Relaxed crystal structures

LuHS2 (Cmc21), relaxed in r2SCAN+rVV10:
{"group": "Cmc2_1", "cell": {"a": 3.92, "b": 16.788, "c": 5.276}, "sites": [["Lu", "4a", 0, 0.1864, 0], ["H", "4a", 0, 0.4516, 0.2915], ["S", "4a", 0, 0.2013, 0.5013], ["S", "4a", 0, 0.4222, 0.53]]}

CsRbLu2O4 (P-6m2), relaxed in r2SCAN+rVV10:
{"group": "P-6m2", "cell": {"a": 3.426, "c": 13.215}, "sites": [["Cs", "1e", "2/3", "1/3", 0], ["Rb", "1d", "1/3", "2/3", 0.5], ["Lu", "2g", 0, 0, 0.2569], ["O", "2h", "1/3", "2/3", 0.1723], ["O", "2i", "2/3", "1/3", 0.3418]]}

LiLuOS (P4/nmm), relaxed in r2SCAN+rVV10:
{"group": "P4/nmm", "origin": 2, "cell": {"a": 3.757, "c": 8.45}, "sites": [["O", "2a", 0.75, 0.25, 0], ["Li", "2b", 0.75, 0.25, 0.5], ["Lu", "2c", 0.25, 0.25, 0.1311], ["S", "2c", 0.25, 0.25, 0.6764]]}

LuO(SeH) (P4/nmm), relaxed in r2SCAN+rVV10:
{"group": "P4/nmm", "origin": 2, "cell": {"a": 3.809, "c": 8.656}, "sites": [["Lu", "2c", 0.25, 0.25, 0.1285], ["O", "2a", 0.75, 0.25, 0], ["H", "2c", 0.25, 0.25, 0.5282], ["Se", "2c", 0.25, 0.25, 0.6976]]}

LuO(SH) (P4/nmm), relaxed in r2SCAN+rVV10:
{"group": "P4/nmm", "origin": 2, "cell": {"a": 3.743, "c": 8.389}, "sites": [["Lu", "2c", 0.25, 0.25, 0.1353], ["O", "2a", 0.75, 0.25, 0], ["H", "2c", 0.25, 0.25, 0.5354], ["S", "2c", 0.25, 0.25, 0.6954]]}

LuO(SH) (C2/m), relaxed in r2SCAN+rVV10:
{"group": "C2/m", "cell": {"a": 6.244, "b": 3.877, "c": 9.919, "beta": 104.36}, "sites": [["Lu", "4i", 0.1129, 0, 0.3553], ["O", "4i", 0.2089, 0, 0.588], ["H", "4i", 0.2065, 0, 0.0818], ["S", "4i", 0.4079, 0, 0.1701]]}

Rb2LaLuO4 (P-3m1), relaxed in r2SCAN+rVV10:
{"group": "P-3m1", "cell": {"a": 3.555, "c": 13.017}, "sites": [["Lu", "1a", 0, 0, 0], ["La", "1b", 0, 0, 0.5], ["Rb", "2d", "1/3", "2/3", 0.7571], ["O", "2d", "1/3", "2/3", 0.083], ["O", "2d", "1/3", "2/3", 0.4023]]}

Cs2LaLuO4 (P-3m1), relaxed in r2SCAN+rVV10:
{"group": "P-3m1", "cell": {"a": 3.603, "c": 13.647}, "sites": [["Lu", "1a", 0, 0, 0], ["La", "1b", 0, 0, 0.5], ["Cs", "2d", "1/3", "2/3", 0.7567], ["O", "2d", "1/3", "2/3", 0.0777], ["O", "2d", "1/3", "2/3", 0.4088]]}

Cs2LuScO4 (P-3m1), relaxed in r2SCAN:
{"group": "P-3m1", "cell": {"a": 3.404, "c": 13.511}, "sites": [["Lu", "1a", 0, 0, 0], ["Sc", "1b", 0, 0, 0.5], ["Cs", "2d", "1/3", "2/3", 0.7462], ["O", "2d", "1/3", "2/3", 0.0837], ["O", "2d", "1/3", "2/3", 0.424]]}

Rb2LaLuO4 (P2/m), relaxed in r2SCAN:
{"group": "P2/m", "cell": {"a": 6.202, "b": 3.567, "c": 6.842, "beta": 107.58}, "sites": [["Lu", "1a", 0, 0, 0], ["La", "1e", 0.5, 0.5, 0], ["Rb", "1g", 0.5, 0, 0.5], ["Rb", "1f", 0, 0.5, 0.5], ["O", "2m", 0.7456, 0, 0.179], ["O", "2n", 0.2106, 0.5, 0.1769]]}

Cs2LaLuO4 (C2/m), relaxed in r2SCAN:
{"group": "C2/m", "cell": {"a": 13.915, "b": 3.609, "c": 6.28, "beta": 99.07}, "sites": [["Lu", "2a", 0, 0, 0], ["La", "2d", 0, 0.5, 0.5], ["Cs", "4i", 0.2549, 0, 0.7549], ["O", "4i", 0.0835, 0, 0.3416], ["O", "4i", 0.5825, 0, 0.8784]]}

Cs2LaLuO4 (C2/m), relaxed in r2SCAN+rVV10:
{"group": "C2/m", "cell": {"a": 13.821, "b": 3.594, "c": 6.257, "beta": 99.08}, "sites": [["Lu", "2a", 0, 0, 0], ["La", "2d", 0, 0.5, 0.5], ["Cs", "4i", 0.2538, 0, 0.7544], ["O", "4i", 0.0842, 0, 0.3415], ["O", "4i", 0.583, 0, 0.8786]]}
